Relaxed point defects in Ag2CdSiTeSe3 (Cm)

Each is one defect in a periodic cell, named by the atoms that it adds and removes. Nearby atoms may have rearranged, and its site needn't be the most stable one. Unless it was free, the lattice is the bulk crystal's, which may come from another functional.

Ni in place of one Si atom (Ag12Cd6NiSe18Si5Te6, charge -1, atomic moments summing to 2.4 μB), loosely relaxed in r2SCAN+rVV10:
48
Lattice="8.3615 -4.1361 -6.0269 4.3177 -8.2721 6.0963 -4.3177 -8.2721 -6.0963" pbc="T T T"
Se 4.266 -8.277 -7.826
Te 3.802 -12.444 -7.633
Ag 0.07 -10.609 -6.056
Ag 4.219 -14.684 -6.039
Ag 4.176 -10.226 -6.047
Ag 4.209 -6.326 -6.048
Se -2.134 -10.573 -4.554
Se 2.084 -6.382 -4.565
Se 6.316 -18.828 -4.489
Se 2.072 -14.715 -4.495
Se 6.255 -14.253 -4.452
Se 6.255 -10.565 -4.479
Se 2.071 -10.169 -4.531
Se -2.163 -5.977 -4.548
Se 6.308 -5.966 -4.533
Ni 1.919 -8.262 -3.219
Cd 1.987 -4.157 -3.21
Si 6.181 -4.146 -3.152
Si 10.415 -16.558 -3.095
Cd 2.011 -12.379 -3.149
Si 6.161 -12.392 -3.106
Cd -2.169 -8.275 -3.078
Si 10.416 -8.268 -3.118
Cd 6.221 -16.552 -3.013
Cd 6.182 -8.244 -3.028
Se 4.33 -12.385 -1.754
Se 0.103 -8.316 -1.801
Se 8.567 -8.287 -1.783
Se 4.328 -4.146 -1.836
Te -0.326 -12.403 -1.556
Te 3.847 -8.228 -1.568
Te -0.307 -4.178 -1.559
Te 3.861 -16.564 -1.475
Te 8.157 -12.38 -1.55
Ag 0.108 -14.661 -0.017
Ag 4.359 -14.278 0.042
Ag 4.332 -10.399 -0.014
Ag 0.039 -10.135 0.037
Ag 0.021 -6.492 0.005
Ag 4.364 -6.04 0
Ag 0.124 -1.931 -0.013
Ag 8.565 -10.157 0.071
Se 2.16 -10.607 1.526
Se 2.149 -5.932 1.484
Se 6.385 -10.082 1.568
Cd 2.095 -8.253 2.858
Si 6.271 -8.274 2.971
Se 4.397 -8.291 4.272

Ni in place of one Si atom (Ag12Cd6NiSe18Si5Te6, charge +1, atomic moments summing to 2.4 μB), relaxed in r2SCAN+rVV10:
48
Lattice="8.3615 -4.1361 -6.0269 4.3177 -8.2721 6.0963 -4.3177 -8.2721 -6.0963" pbc="T T T"
Se 4.301 -8.278 -7.822
Te 3.807 -12.474 -7.617
Ag 0.095 -10.645 -6.084
Ag 4.147 -10.239 -6.096
Ag 4.189 -6.316 -6.086
Ag 4.201 -14.711 -6.012
Ag 8.366 -14.181 -6.003
Ag 8.347 -10.668 -6.009
Se -2.111 -10.58 -4.57
Se 2.102 -6.429 -4.573
Se -2.138 -5.974 -4.57
Se 6.292 -5.971 -4.554
Se 6.32 -18.836 -4.481
Se 2.055 -14.716 -4.48
Se 6.216 -10.56 -4.477
Se 2.085 -10.129 -4.545
Se 6.24 -14.248 -4.43
Cd 1.975 -12.363 -3.175
Ni 1.962 -8.267 -3.185
Cd 1.978 -4.173 -3.236
Si 6.192 -4.16 -3.16
Si 6.144 -12.384 -3.1
Cd -2.201 -8.275 -3.132
Cd 6.24 -8.232 -3.06
Cd 6.251 -16.561 -3.012
Se 0.12 -8.286 -1.843
Se 8.585 -8.29 -1.764
Se 4.31 -4.184 -1.837
Se 4.281 -12.362 -1.744
Te 3.885 -8.233 -1.568
Te 3.883 -16.571 -1.455
Te 8.122 -12.354 -1.511
Te -0.314 -12.344 -1.527
Te -0.274 -4.215 -1.548
Ag 0.11 -14.642 -0.026
Ag 4.394 -14.26 0.016
Ag 4.335 -10.435 -0.001
Ag 4.347 -6.019 0.011
Ag 0.129 -1.933 -0.017
Ag 8.564 -10.134 0.101
Se 2.145 -10.596 1.529
Se 2.136 -5.955 1.507
Se 6.377 -10.076 1.579
Si 2.077 -12.428 2.914
Cd 2.076 -8.268 2.895
Si 2.059 -4.129 2.904
Si 6.269 -8.272 2.994
Se 4.391 -8.287 4.309

Co in place of one Si atom (Ag12Cd6CoSe18Si5Te6, charge -1, atomic moments summing to 3.4 μB), loosely relaxed in r2SCAN+rVV10:
48
Lattice="8.3615 -4.1361 -6.0269 4.3177 -8.2721 6.0963 -4.3177 -8.2721 -6.0963" pbc="T T T"
Se 4.263 -8.283 -7.836
Te 3.799 -12.449 -7.634
Ag 0.044 -10.641 -6.092
Ag 4.176 -10.224 -6.054
Ag 4.219 -6.333 -6.064
Ag 4.215 -14.683 -6.034
Se -2.135 -10.577 -4.552
Se 2.049 -10.163 -4.573
Se 2.077 -6.394 -4.593
Se -2.162 -5.98 -4.556
Se 6.313 -18.841 -4.488
Se 2.08 -14.714 -4.48
Se 6.248 -10.557 -4.479
Se 6.312 -5.977 -4.54
Se 6.253 -14.245 -4.448
Cd 1.992 -12.351 -3.176
Co 1.958 -8.269 -3.189
Cd 1.974 -4.182 -3.236
Si 6.184 -4.162 -3.153
Si 10.408 -16.563 -3.104
Si 6.158 -12.381 -3.105
Cd -2.18 -8.278 -3.079
Si 10.421 -8.263 -3.107
Cd 6.222 -16.555 -3.025
Cd 6.197 -8.241 -3.025
Se 4.313 -4.185 -1.854
Se 4.309 -12.369 -1.77
Se 0.092 -8.275 -1.811
Se 8.575 -8.288 -1.776
Te -0.312 -4.192 -1.564
Te 3.874 -16.567 -1.467
Te -0.32 -12.368 -1.54
Te 8.149 -12.372 -1.545
Te 3.89 -8.25 -1.531
Ag 0.103 -14.639 -0.023
Ag 4.352 -14.258 0.022
Ag 4.345 -10.453 0.019
Ag 0.031 -10.075 0.029
Ag 0.03 -6.477 0.035
Ag 4.373 -6.034 0.013
Ag 0.128 -1.949 -0.025
Ag 8.563 -10.152 0.078
Se 2.15 -10.601 1.531
Se 2.161 -5.937 1.509
Se 6.396 -10.081 1.586
Cd 2.094 -8.26 2.881
Si 6.277 -8.271 2.981
Se 4.405 -8.288 4.29

Co in place of one Si atom (Ag12Cd6CoSe18Si5Te6, charge +1, atomic moments summing to 1.9 μB), loosely relaxed in r2SCAN+rVV10:
48
Lattice="8.3615 -4.1361 -6.0269 4.3177 -8.2721 6.0963 -4.3177 -8.2721 -6.0963" pbc="T T T"
Se 4.293 -8.283 -7.818
Te 3.847 -12.482 -7.644
Ag 0.056 -10.625 -6.11
Ag 4.117 -10.258 -6.096
Ag 4.18 -6.307 -6.089
Ag 4.205 -14.709 -6.017
Ag 8.386 -14.213 -5.986
Ag 8.339 -10.62 -5.986
Se -2.106 -10.57 -4.562
Se 2.048 -10.103 -4.552
Se 2.086 -6.44 -4.572
Se -2.121 -5.978 -4.557
Se 6.279 -5.992 -4.553
Se 6.331 -18.846 -4.494
Se 2.051 -14.714 -4.499
Se 6.245 -14.247 -4.451
Se 6.19 -10.555 -4.492
Cd 1.976 -12.363 -3.173
Co 1.958 -8.261 -3.187
Cd 2.013 -4.169 -3.213
Si 6.215 -4.166 -3.166
Si 6.148 -12.385 -3.114
Cd -2.137 -8.272 -3.12
Si 10.402 -8.262 -3.112
Cd 6.183 -8.246 -3.055
Cd 6.264 -16.562 -3.037
Se 4.291 -12.356 -1.764
Se 0.191 -8.276 -1.787
Se 8.548 -8.284 -1.778
Se 4.348 -4.204 -1.833
Te 3.891 -16.562 -1.492
Te -0.323 -12.347 -1.537
Te 8.115 -12.345 -1.525
Te 3.818 -8.253 -1.541
Te -0.263 -4.197 -1.547
Ag 0.129 -14.638 -0.02
Ag 4.364 -14.261 0.002
Ag 4.337 -10.457 0.021
Ag 4.331 -6.041 0.029
Ag 0.122 -1.922 0.006
Ag 8.578 -10.128 0.089
Se 2.154 -10.603 1.542
Se 2.128 -5.945 1.515
Se 6.387 -10.084 1.568
Si 2.08 -12.427 2.934
Cd 2.08 -8.267 2.908
Si 6.266 -8.274 2.98
Se 4.401 -8.284 4.305

Co in place of one Si atom (Ag12Cd6CoSe18Si5Te6, charge +3, atomic moments summing to 1.5 μB), loosely relaxed in r2SCAN+rVV10:
48
Lattice="8.3615 -4.1361 -6.0269 4.3177 -8.2721 6.0963 -4.3177 -8.2721 -6.0963" pbc="T T T"
Se 4.28 -8.283 -7.806
Te 3.853 -12.483 -7.6
Ag 0.09 -10.622 -6.067
Ag 4.123 -10.231 -6.079
Ag 4.163 -6.344 -6.061
Ag 4.229 -14.741 -6.008
Se -2.11 -10.583 -4.571
Se -2.132 -5.961 -4.56
Se 6.288 -5.97 -4.562
Se 6.346 -18.839 -4.476
Se 2.044 -14.727 -4.52
Se 6.224 -10.571 -4.506
Se 2.077 -10.156 -4.452
Se 2.081 -6.409 -4.491
Se 6.275 -14.237 -4.446
Cd -2.184 -8.269 -3.183
Co 1.977 -8.267 -3.24
Si 6.206 -4.162 -3.161
Cd 2.011 -4.08 -3.175
Cd 1.986 -12.458 -3.1
Si 6.151 -12.385 -3.104
Cd 6.202 -8.243 -3.119
Cd 6.236 -16.555 -3.033
Se 0.205 -8.311 -1.907
Se 8.538 -8.28 -1.77
Se 4.352 -4.19 -1.803
Se 4.313 -12.356 -1.726
Te 3.805 -8.222 -1.628
Te 3.884 -16.571 -1.473
Te 8.135 -12.353 -1.479
Te -0.336 -12.348 -1.511
Te -0.267 -4.2 -1.527
Ag 0.127 -14.658 -0.024
Ag 4.368 -14.276 0.023
Ag 4.294 -10.402 -0.003
Ag 0.016 -10.041 -0.01
Ag -0.024 -6.541 -0.047
Ag 4.287 -6.03 0.036
Ag 0.133 -1.906 -0.013
Ag 8.604 -10.1 0.08
Se 2.126 -10.593 1.535
Se 6.377 -10.067 1.531
Se 2.082 -5.967 1.513
Si 2.091 -12.413 2.933
Cd 2.092 -8.278 2.912
Si 2.055 -4.137 2.902
Si 6.265 -8.278 2.973
Se 4.399 -8.281 4.302

Co in place of one Si atom (Ag12Cd6CoSe18Si5Te6, charge -3, atomic moments summing to 2 μB), loosely relaxed in r2SCAN+rVV10:
48
Lattice="8.3615 -4.1361 -6.0269 4.3177 -8.2721 6.0963 -4.3177 -8.2721 -6.0963" pbc="T T T"
Cd 6.199 -12.421 -9.043
Se 4.253 -8.287 -7.837
Te 3.78 -12.402 -7.629
Ag 0.04 -10.651 -6.055
Ag 4.21 -14.642 -6.047
Ag 4.234 -10.191 -6.006
Ag 4.26 -6.349 -6.035
Se 2.065 -10.134 -4.608
Se 2.096 -6.424 -4.636
Se 6.302 -18.83 -4.497
Se 2.078 -14.71 -4.482
Se -2.152 -10.544 -4.534
Se -2.168 -6.021 -4.537
Se 6.348 -5.987 -4.516
Se 6.25 -14.26 -4.444
Se 6.288 -10.538 -4.434
Cd 1.968 -4.246 -3.274
Cd 2.004 -12.3 -3.231
Co 1.814 -8.261 -3.19
Si 6.173 -4.152 -3.155
Si 10.418 -16.587 -3.095
Si 6.159 -12.39 -3.103
Cd 6.183 -16.557 -2.996
Cd 6.128 -8.231 -2.946
Se 4.303 -4.153 -1.874
Se 4.313 -12.4 -1.783
Se 8.578 -8.27 -1.773
Se 0.031 -8.283 -1.691
Te 8.181 -12.413 -1.574
Te -0.296 -4.184 -1.558
Te 3.819 -16.578 -1.453
Te -0.284 -12.388 -1.542
Te 3.811 -8.259 -1.544
Ag 4.413 -6.087 -0.064
Ag 0.132 -1.914 -0.053
Ag 0.101 -14.659 -0.024
Ag 4.351 -14.263 0.044
Ag 4.372 -10.417 -0.031
Ag 8.546 -10.183 0.037
Ag 0.068 -10.126 0.093
Ag 0.079 -6.449 0.096
Se 2.201 -10.638 1.525
Se 2.224 -5.869 1.49
Se 6.398 -10.1 1.588
Cd 2.076 -8.24 2.742
Si 2.082 -4.099 2.936
Si 6.266 -8.277 2.961
Se 4.37 -8.279 4.23

Co in place of one Si atom (Ag12Cd6CoSe18Si5Te6, charge -2, atomic moments summing to 2.7 μB), loosely relaxed in r2SCAN+rVV10:
48
Lattice="8.3615 -4.1361 -6.0269 4.3177 -8.2721 6.0963 -4.3177 -8.2721 -6.0963" pbc="T T T"
Cd 6.203 -12.413 -9.067
Se 4.259 -8.282 -7.828
Te 3.792 -12.438 -7.641
Ag 0.04 -10.638 -6.077
Ag 4.225 -14.671 -6.044
Ag 4.199 -10.227 -6.038
Ag 4.223 -6.334 -6.047
Se 2.052 -10.163 -4.598
Se 2.07 -6.389 -4.619
Se 6.304 -18.829 -4.487
Se 2.095 -14.709 -4.478
Se -2.143 -10.569 -4.543
Se 6.269 -10.554 -4.465
Se -2.178 -5.983 -4.545
Se 6.317 -5.973 -4.528
Se 6.259 -14.258 -4.447
Cd 2.011 -12.329 -3.193
Co 1.917 -8.267 -3.193
Cd 1.973 -4.207 -3.244
Si 10.404 -16.56 -3.1
Si 6.162 -12.388 -3.11
Si 6.169 -4.152 -3.15
Cd 6.209 -16.551 -3.003
Cd 6.165 -8.24 -2.987
Se 4.31 -4.165 -1.857
Se 4.327 -12.384 -1.776
Se 0.062 -8.274 -1.75
Se 8.578 -8.284 -1.78
Te -0.314 -12.411 -1.56
Te 8.17 -12.388 -1.565
Te -0.318 -4.154 -1.571
Te 3.856 -16.569 -1.464
Te 3.877 -8.251 -1.507
Ag 0.094 -14.66 -0.02
Ag 4.335 -14.261 0.029
Ag 4.348 -10.436 0.015
Ag 0.034 -10.127 0.024
Ag 0.042 -6.436 0.039
Ag 4.4 -6.057 -0.002
Ag 0.125 -1.924 -0.012
Ag 8.553 -10.167 0.059
Se 2.151 -10.614 1.519
Se 2.179 -5.921 1.488
Se 6.401 -10.093 1.589
Cd 2.102 -8.253 2.835
Si 2.067 -4.129 2.917
Si 6.282 -8.274 2.97
Se 4.4 -8.291 4.262

Co in place of one Si atom (Ag12Cd6CoSe18Si5Te6, atomic moments summing to 2.7 μB), loosely relaxed in r2SCAN+rVV10:
48
Lattice="8.3615 -4.1361 -6.0269 4.3177 -8.2721 6.0963 -4.3177 -8.2721 -6.0963" pbc="T T T"
Cd 6.155 -12.41 -9.134
Se 4.285 -8.281 -7.839
Te 3.794 -12.461 -7.62
Ag 0.057 -10.634 -6.1
Ag 4.169 -10.229 -6.081
Ag 4.209 -6.33 -6.082
Ag 4.209 -14.696 -6.024
Ag 8.373 -10.636 -5.989
Se -2.125 -10.578 -4.562
Se 2.059 -10.105 -4.58
Se 2.086 -6.45 -4.597
Se -2.147 -5.977 -4.569
Se 6.316 -18.842 -4.486
Se 2.072 -14.709 -4.471
Se 6.228 -10.558 -4.474
Se 6.3 -5.976 -4.545
Se 6.245 -14.245 -4.438
Cd 1.983 -12.328 -3.191
Co 1.964 -8.269 -3.156
Cd 1.982 -4.204 -3.242
Si 6.185 -4.162 -3.155
Si 6.147 -12.383 -3.1
Cd 6.239 -16.56 -3.025
Cd 6.225 -8.236 -3.039
Se 4.287 -12.36 -1.755
Se 0.088 -8.275 -1.83
Se 8.585 -8.29 -1.768
Se 4.307 -4.191 -1.843
Te -0.286 -4.21 -1.561
Te 3.882 -16.565 -1.467
Te 8.127 -12.365 -1.521
Te -0.31 -12.348 -1.54
Te 3.906 -8.245 -1.535
Ag 0.107 -14.631 -0.027
Ag 4.372 -14.261 0.01
Ag 4.346 -10.45 0.021
Ag 0.018 -10.059 0.025
Ag 4.372 -6.032 0.018
Ag 0.126 -1.947 -0.02
Ag 8.561 -10.143 0.091
Se 2.149 -10.597 1.53
Se 2.155 -5.949 1.51
Se 6.389 -10.085 1.592
Si 2.066 -12.428 2.915
Cd 2.081 -8.266 2.896
Si 2.061 -4.127 2.911
Si 6.268 -8.271 2.992
Se 4.393 -8.287 4.304

Co in place of one Si atom (Ag12Cd6CoSe18Si5Te6, charge +2, atomic moments summing to 0.7 μB), relaxed in r2SCAN+rVV10:
48
Lattice="8.3615 -4.1361 -6.0269 4.3177 -8.2721 6.0963 -4.3177 -8.2721 -6.0963" pbc="T T T"
Se 4.295 -8.286 -7.8
Te 3.819 -12.479 -7.616
Ag 0.072 -10.647 -6.088
Ag 4.095 -10.26 -6.069
Ag 4.151 -6.306 -6.063
Ag 4.212 -14.711 -6.01
Ag 8.376 -14.228 -6.002
Ag 8.323 -10.637 -6.024
Se -2.105 -10.576 -4.56
Se 6.268 -5.986 -4.554
Se 6.331 -18.844 -4.491
Se 2.048 -14.73 -4.511
Se 6.186 -10.56 -4.49
Se 2.054 -10.119 -4.456
Se 2.086 -6.443 -4.486
Se -2.116 -5.978 -4.543
Se 6.25 -14.244 -4.446
Co 1.954 -8.267 -3.197
Si 6.218 -4.161 -3.167
Cd 1.99 -4.12 -3.194
Si 10.433 -16.56 -3.086
Cd 1.972 -12.42 -3.136
Si 6.147 -12.39 -3.103
Cd 10.427 -12.414 -3.095
Cd -2.179 -8.278 -3.129
Si 10.391 -8.27 -3.114
Cd 6.224 -8.245 -3.072
Cd 6.272 -16.565 -3.033
Se 0.194 -8.305 -1.841
Se 8.553 -8.284 -1.768
Se 4.341 -4.196 -1.83
Se 4.289 -12.362 -1.744
Te 3.803 -8.228 -1.627
Te 3.892 -16.576 -1.49
Te -0.33 -12.367 -1.535
Te 8.09 -12.349 -1.495
Te -0.273 -4.191 -1.541
Ag 0.134 -14.65 -0.005
Ag 4.373 -14.269 0.02
Ag 4.318 -10.43 -0.002
Ag 4.312 -6.008 0.033
Ag 0.116 -1.913 0.01
Ag 8.584 -10.126 0.09
Se 2.146 -10.601 1.542
Se 6.38 -10.071 1.548
Se 2.104 -5.964 1.515
Si 6.258 -8.279 2.985
Se 4.397 -8.28 4.317

Mn in place of one Si atom (Ag12Cd6MnSe18Si5Te6, charge +3, atomic moments summing to 2.2 μB), relaxed in r2SCAN+rVV10:
48
Lattice="8.3615 -4.1361 -6.0269 4.3177 -8.2721 6.0963 -4.3177 -8.2721 -6.0963" pbc="T T T"
Se 4.271 -8.283 -7.808
Te 3.843 -12.494 -7.619
Ag 0.053 -10.648 -6.107
Ag 4.144 -10.232 -6.104
Ag 4.156 -6.338 -6.093
Ag 4.223 -14.744 -6.04
Ag 8.345 -14.201 -6.006
Se -2.106 -10.591 -4.571
Se -2.145 -5.964 -4.56
Se 6.276 -5.971 -4.579
Se 6.329 -18.842 -4.461
Se 2.075 -14.721 -4.497
Se 6.225 -10.565 -4.517
Se 2.075 -10.269 -4.525
Se 2.073 -6.284 -4.545
Se 6.246 -14.238 -4.429
Mn 1.967 -8.268 -3.27
Cd -2.208 -8.276 -3.188
Si 6.198 -4.175 -3.164
Cd 2.004 -4.049 -3.159
Si 10.43 -16.549 -3.104
Cd 1.998 -12.468 -3.086
Si 6.156 -12.371 -3.11
Cd 6.234 -8.244 -3.142
Cd 6.231 -16.555 -3.027
Se 0.098 -8.298 -1.829
Se 8.557 -8.286 -1.781
Se 4.341 -4.223 -1.811
Se 4.323 -12.323 -1.726
Te 3.922 -8.237 -1.555
Te -0.327 -12.368 -1.5
Te 8.143 -12.342 -1.505
Te -0.291 -4.185 -1.533
Te 3.896 -16.571 -1.448
Ag 0.103 -14.669 -0.015
Ag 4.333 -14.247 0.003
Ag 0.002 -6.495 -0.015
Ag 0.13 -1.902 0.002
Ag 4.298 -10.435 0.052
Ag 8.603 -10.1 0.07
Ag 4.329 -6.023 0.056
Se 2.111 -10.59 1.534
Se 2.118 -5.97 1.511
Se 6.398 -10.06 1.55
Cd 2.106 -8.277 2.912
Si 2.076 -4.144 2.901
Si 6.285 -8.273 2.982
Se 4.412 -8.289 4.305

Mn in place of one Si atom (Ag12Cd6MnSe18Si5Te6, charge +1, atomic moments summing to 2.3 μB), loosely relaxed in r2SCAN+rVV10:
48
Lattice="8.3615 -4.1361 -6.0269 4.3177 -8.2721 6.0963 -4.3177 -8.2721 -6.0963" pbc="T T T"
Se 4.289 -8.281 -7.815
Te 3.808 -12.479 -7.628
Ag 0.034 -10.642 -6.127
Ag 4.147 -10.246 -6.087
Ag 4.194 -6.303 -6.1
Ag 4.227 -14.712 -6.038
Ag 8.34 -10.625 -6.017
Ag 8.376 -14.318 -5.933
Se -2.12 -10.574 -4.577
Se 2.047 -10.225 -4.589
Se 2.063 -6.313 -4.637
Se 6.287 -5.979 -4.568
Se 6.326 -18.838 -4.476
Se 2.095 -14.728 -4.487
Se 6.205 -10.554 -4.488
Se -2.145 -5.979 -4.549
Se 6.226 -14.251 -4.425
Mn 1.935 -8.247 -3.202
Si 6.202 -4.172 -3.17
Cd 1.984 -4.133 -3.201
Si 10.432 -16.563 -3.09
Cd 2.016 -12.412 -3.146
Si 6.16 -12.38 -3.103
Cd -2.204 -8.28 -3.135
Cd 6.252 -8.239 -3.084
Cd 6.256 -16.56 -3.012
Se 8.584 -8.295 -1.775
Se 4.325 -4.209 -1.847
Se 4.312 -12.322 -1.745
Se 0.042 -8.368 -1.723
Te -0.309 -12.394 -1.555
Te 8.15 -12.335 -1.552
Te 3.888 -16.574 -1.473
Te 3.969 -8.168 -1.502
Te -0.285 -4.19 -1.536
Ag 0.112 -14.663 -0.012
Ag 4.316 -14.261 -0.022
Ag 4.33 -10.395 0.012
Ag 0.119 -1.909 -0.007
Ag 8.584 -10.14 0.096
Ag 4.357 -5.942 0.088
Se 2.164 -10.609 1.538
Se 2.12 -5.939 1.493
Se 6.395 -10.082 1.579
Cd 2.094 -8.263 2.879
Si 2.051 -4.126 2.897
Si 6.277 -8.282 2.983
Se 4.398 -8.281 4.289

Mn in place of one Si atom (Ag12Cd6MnSe18Si5Te6, charge -1, atomic moments summing to 3.7 μB), loosely relaxed in r2SCAN+rVV10:
48
Lattice="8.3615 -4.1361 -6.0269 4.3177 -8.2721 6.0963 -4.3177 -8.2721 -6.0963" pbc="T T T"
Cd 6.145 -12.423 -9.098
Se 4.275 -8.279 -7.851
Te 3.769 -12.457 -7.631
Ag 0.003 -10.646 -6.133
Ag 4.205 -10.223 -6.094
Ag 4.275 -6.313 -6.115
Ag 4.211 -14.688 -6.043
Ag 8.383 -14.301 -5.947
Ag 8.388 -10.537 -5.937
Se 2.04 -10.169 -4.663
Se 2.104 -6.377 -4.695
Se -2.155 -5.995 -4.554
Se 6.313 -18.844 -4.492
Se 2.104 -14.703 -4.454
Se -2.13 -10.573 -4.547
Se 6.225 -10.552 -4.463
Se 6.32 -5.985 -4.537
Se 6.228 -14.251 -4.432
Cd 1.997 -12.316 -3.191
Mn 1.876 -8.257 -3.17
Cd 1.983 -4.212 -3.25
Si 6.169 -4.164 -3.161
Si 10.426 -16.572 -3.11
Si 6.149 -12.382 -3.104
Cd 6.219 -16.564 -3.019
Cd 6.203 -8.239 -3.012
Se 4.301 -4.206 -1.863
Se 4.301 -12.345 -1.766
Se 8.589 -8.288 -1.776
Se -0.028 -8.28 -1.68
Te -0.302 -12.396 -1.553
Te 8.152 -12.353 -1.561
Te -0.289 -4.176 -1.578
Te 3.867 -16.565 -1.464
Te 3.94 -8.238 -1.469
Ag 0.107 -14.655 -0.019
Ag 4.33 -14.248 -0.008
Ag 4.369 -10.45 0.046
Ag 4.412 -6.024 0.046
Ag 0.134 -1.936 -0.013
Ag 8.563 -10.147 0.076
Se 2.167 -10.612 1.525
Se 2.186 -5.931 1.503
Se 6.414 -10.089 1.601
Cd 2.099 -8.261 2.86
Si 2.072 -4.127 2.918
Si 6.277 -8.272 2.989
Se 4.396 -8.294 4.282

Mn in place of one Si atom (Ag12Cd6MnSe18Si5Te6, charge -3, atomic moments summing to 4 μB), loosely relaxed in r2SCAN+rVV10:
48
Lattice="8.3615 -4.1361 -6.0269 4.3177 -8.2721 6.0963 -4.3177 -8.2721 -6.0963" pbc="T T T"
Cd 6.164 -12.418 -9.072
Se 4.243 -8.282 -7.846
Te 3.766 -12.434 -7.628
Ag 4.257 -14.67 -6.075
Ag -0.007 -10.703 -6.098
Ag 4.253 -6.33 -6.077
Ag 8.371 -14.334 -5.956
Ag 4.232 -10.197 -6.042
Se 2.042 -10.232 -4.654
Se 2.065 -6.314 -4.688
Se 6.307 -18.844 -4.485
Se 2.149 -14.716 -4.458
Se -2.149 -10.562 -4.529
Se 6.268 -10.499 -4.455
Se -2.182 -5.998 -4.532
Se 6.325 -6.015 -4.532
Se 6.234 -14.271 -4.421
Cd 1.972 -4.177 -3.258
Cd 2.023 -12.344 -3.178
Mn 1.892 -8.259 -3.171
Si 6.177 -4.179 -3.181
Si 10.404 -16.571 -3.088
Si 6.167 -12.366 -3.137
Si 10.432 -8.259 -3.095
Cd 6.168 -16.57 -3.035
Cd 6.141 -8.234 -3.005
Se 4.303 -4.203 -1.894
Se 4.327 -12.35 -1.784
Se 8.572 -8.292 -1.79
Te -0.286 -12.438 -1.563
Te 8.186 -12.378 -1.59
Se -0.035 -8.284 -1.646
Te -0.289 -4.127 -1.58
Te 3.832 -16.591 -1.42
Te 3.928 -8.23 -1.401
Ag 0.085 -14.694 -0.007
Ag 4.286 -14.247 -0.008
Ag 8.585 -10.181 0.041
Ag 0.125 -1.886 -0.014
Ag 4.378 -10.469 0.054
Ag 0.047 -6.363 0.059
Ag 4.448 -5.989 0.053
Se 2.161 -10.64 1.515
Se 2.2 -5.892 1.484
Se 6.443 -10.072 1.592
Cd 2.096 -8.253 2.772
Si 6.293 -8.272 2.987
Se 4.389 -8.287 4.232

Mn in place of one Si atom (Ag12Cd6MnSe18Si5Te6, charge -2, atomic moments summing to 4.5 μB), loosely relaxed in r2SCAN+rVV10:
48
Lattice="8.3615 -4.1361 -6.0269 4.3177 -8.2721 6.0963 -4.3177 -8.2721 -6.0963" pbc="T T T"
Cd 6.176 -12.418 -9.062
Se 4.257 -8.284 -7.837
Te 3.767 -12.448 -7.649
Ag 4.224 -14.672 -6.058
Ag -0.008 -10.689 -6.114
Ag 4.22 -10.226 -6.062
Ag 4.258 -6.321 -6.087
Ag 8.381 -14.32 -5.955
Se 2.041 -10.238 -4.669
Se 2.071 -6.307 -4.704
Se 6.309 -18.834 -4.49
Se 2.126 -14.707 -4.455
Se -2.139 -10.567 -4.533
Se 6.258 -10.544 -4.466
Se -2.174 -5.992 -4.538
Se 6.324 -5.986 -4.541
Se 6.235 -14.258 -4.43
Cd 1.961 -4.187 -3.26
Cd 2.009 -12.335 -3.184
Mn 1.895 -8.258 -3.195
Si 6.161 -4.164 -3.165
Si 10.407 -16.565 -3.1
Si 6.153 -12.377 -3.111
Cd 6.199 -16.558 -2.998
Cd 6.18 -8.241 -2.993
Se 4.295 -4.205 -1.889
Se 4.318 -12.343 -1.78
Se 8.587 -8.287 -1.779
Se -0.023 -8.284 -1.654
Te -0.307 -12.425 -1.556
Te 8.171 -12.368 -1.585
Te -0.31 -4.148 -1.578
Te 3.856 -16.585 -1.445
Te 3.947 -8.233 -1.44
Ag 0.101 -14.675 -0.014
Ag 4.292 -14.245 -0.015
Ag 4.43 -6.009 0.048
Ag 0.137 -1.921 -0.014
Ag 4.365 -10.447 0.054
Ag 8.565 -10.166 0.058
Ag 0.051 -6.383 0.069
Se 2.158 -10.62 1.521
Se 2.196 -5.915 1.492
Se 6.427 -10.08 1.597
Cd 2.108 -8.253 2.827
Si 2.075 -4.128 2.923
Si 6.292 -8.272 2.979
Se 4.403 -8.294 4.259

Mn in place of one Si atom (Ag12Cd6MnSe18Si5Te6, atomic moments summing to 3 μB), loosely relaxed in r2SCAN+rVV10:
48
Lattice="8.3615 -4.1361 -6.0269 4.3177 -8.2721 6.0963 -4.3177 -8.2721 -6.0963" pbc="T T T"
Se 4.278 -8.277 -7.838
Te 3.836 -12.478 -7.653
Ag 0.009 -10.629 -6.134
Ag 4.173 -10.244 -6.114
Ag 4.233 -6.307 -6.106
Ag 4.207 -14.7 -6.039
Ag 8.383 -14.306 -5.936
Ag 8.364 -10.551 -5.945
Se 2.081 -6.372 -4.653
Se -2.114 -10.569 -4.552
Se 2.043 -10.168 -4.624
Se 6.327 -18.847 -4.499
Se 2.08 -14.709 -4.482
Se 6.201 -10.554 -4.483
Se -2.138 -5.984 -4.55
Se 6.297 -5.99 -4.549
Se 6.226 -14.248 -4.445
Cd 1.996 -12.357 -3.162
Mn 1.897 -8.257 -3.199
Cd 2.016 -4.172 -3.209
Si 6.208 -4.164 -3.168
Si 10.435 -16.565 -3.094
Si 6.151 -12.385 -3.111
Cd -2.151 -8.276 -3.109
Si 10.41 -8.261 -3.104
Cd 6.181 -8.247 -3.053
Cd 6.238 -16.565 -3.036
Se 4.308 -12.334 -1.766
Se 8.552 -8.287 -1.783
Se 4.351 -4.212 -1.846
Se 0.089 -8.292 -1.684
Te -0.32 -12.388 -1.551
Te 8.134 -12.345 -1.55
Te -0.275 -4.177 -1.565
Te 3.87 -16.564 -1.493
Te 3.877 -8.237 -1.487
Ag 0.123 -14.652 -0.017
Ag 4.316 -14.257 -0.025
Ag 0.128 -1.931 0.007
Ag 4.345 -10.441 0.056
Ag 8.576 -10.138 0.081
Ag 4.365 -6.027 0.063
Se 2.161 -10.605 1.543
Se 2.154 -5.931 1.514
Se 6.405 -10.088 1.58
Cd 2.094 -8.258 2.891
Si 6.264 -8.275 2.979
Se 4.399 -8.293 4.293
